Relaxed structures: Pnma YScO3(001) on R-3m CaCN2(11-20)

2 cells of YScO3(001) on 3 of CaCN2(11-20), with [1-10] along [4-40-1]; the film is strained by +3.9% and +0.6% in the plane and −1.6% along its normal. The learned potential PET-MAD placed the film on the substrate, for up to three pairs of terminations. DFT then relaxed up to 6 Å on each side of the interface, with the rest of the substrate held and the rest of the film rigid, and the same atoms of each slab alone.

The strained slab of Pnma YScO3(001) alone (84 O, 28 Sc and 28 Y atoms), relaxed in r2SCAN+rVV10:
140
Lattice="-7.8787 5.8386 0 -8.258 -5.8386 0 0 0 30.72" pbc="T T F"
O -13.298 0.87 6.603
O -9.194 0.861 6.581
O -9.033 -4.647 6.718
O -11.279 -1.455 6.68
O -5.591 1.187 6.726
Y -3.032 2.092 7.149
O -3.177 -0.324 7.151
Y -7.087 -3.757 7.363
Sc -13.215 -0.991 7.386
Sc -9.306 -0.982 7.375
Sc -5.178 -0.606 7.424
Sc -1.188 -0.623 7.436
Y -7.487 2.077 7.351
Y -11.219 1.435 7.571
O -7.26 -1.456 7.679
O -7.053 4.374 7.697
O -4.744 -2.832 8.384
O -9.659 3.002 8.372
O -9.853 -2.771 8.538
O -4.458 3.065 8.547
O -12.608 0.031 9.034
O -9.805 0.02 9.055
O -4.965 -0.157 9.317
O -1.385 -0.143 9.315
O -7.284 -4.408 9.391
O -7.22 1.454 9.387
Y -3.202 -1.481 9.846
Y -11.257 -1.538 9.949
Sc -9.347 -4.037 10.075
Sc -13.167 1.82 10.108
Sc -9.189 1.815 10.106
Sc -5.112 1.812 10.051
Y -7.164 -0.733 10.183
Y -7.108 5.081 10.188
O -3.092 2.064 10.748
O -11.166 2.163 10.734
O -8.701 -2.284 11.081
O -5.863 -2.312 11.12
O -8.512 3.518 11.106
O -5.663 3.562 11.087
O -8.831 -5.199 11.73
O -8.641 0.64 11.73
O -13.79 0.651 11.723
O -5.722 0.651 11.723
O -11.254 -0.803 12.044
O -3.185 -0.803 12.044
Y -7.331 -3.674 12.61
Y -7.141 2.165 12.61
Sc -13.28 -1.137 12.733
Sc -9.246 -1.138 12.732
Sc -5.211 -1.137 12.733
Sc -9.056 4.701 12.732
Y -11.162 1.398 12.857
Y -3.094 1.398 12.857
O -7.241 -1.478 13.422
O -7.051 4.361 13.422
O -9.852 -2.915 13.736
O -4.702 -2.927 13.745
O -9.663 2.924 13.736
O -4.512 2.912 13.745
O -12.676 -0.009 14.388
O -9.759 0.005 14.395
O -4.608 -0.009 14.388
O -1.691 0.005 14.395
O -7.336 -4.398 14.71
O -7.146 1.44 14.71
Y -11.254 -1.521 15.275
Y -3.186 -1.521 15.275
Sc -9.341 -4.058 15.398
Sc -13.185 1.782 15.4
Sc -9.152 1.78 15.398
Sc -5.117 1.782 15.4
Y -7.235 -0.755 15.52
Y -7.045 5.084 15.52
O -11.16 2.117 16.088
O -3.091 2.117 16.088
O -8.737 -2.28 16.401
O -5.822 -2.271 16.413
O -8.547 3.559 16.401
O -5.632 3.567 16.413
O -8.831 -5.199 17.061
O -8.641 0.64 17.061
O -13.79 0.651 17.054
O -5.722 0.651 17.054
O -11.254 -0.803 17.374
O -3.185 -0.803 17.374
Y -7.331 -3.674 17.94
Y -7.141 2.165 17.94
Sc -13.28 -1.137 18.063
Sc -9.246 -1.138 18.063
Sc -5.211 -1.137 18.063
Sc -9.056 4.701 18.063
Y -11.162 1.398 18.188
Y -3.094 1.398 18.188
O -7.241 -1.478 18.753
O -7.051 4.361 18.753
O -9.852 -2.915 19.067
O -4.702 -2.927 19.076
O -9.663 2.924 19.067
O -4.512 2.912 19.076
O -12.625 -0.004 19.692
O -9.791 0.011 19.705
O -4.557 -0.004 19.692
O -1.723 0.011 19.705
O -7.338 -4.407 20.033
O -7.148 1.431 20.033
Y -11.243 -1.535 20.592
Y -3.175 -1.535 20.592
Sc -9.322 -4.093 20.712
Sc -13.2 1.731 20.715
Sc -9.132 1.746 20.712
Sc -5.132 1.731 20.715
Y -7.247 -0.752 20.913
Y -7.057 5.086 20.913
O -11.157 2.135 21.385
O -3.088 2.135 21.385
O -5.757 -2.282 21.636
O -8.859 -2.238 21.62
O -8.669 3.601 21.62
O -5.567 3.557 21.636
O -13.828 0.533 22.319
O -5.759 0.533 22.319
O -8.842 -5.261 22.36
O -8.652 0.577 22.36
O -11.259 -0.757 23.069
O -3.191 -0.757 23.069
Y -7.292 -3.753 23.332
Y -7.102 2.086 23.332
Sc -13.332 -1.391 23.356
Sc -9.226 -1.375 23.379
Sc -5.264 -1.391 23.356
Y -11.097 1.562 23.444
Y -3.028 1.562 23.444
Sc -9.036 4.463 23.379
O -7.244 -1.511 23.82
O -7.055 4.328 23.82
O -5.027 -3.257 24.107
O -9.487 -3.222 24.148
O -9.297 2.617 24.148
O -4.837 2.582 24.107
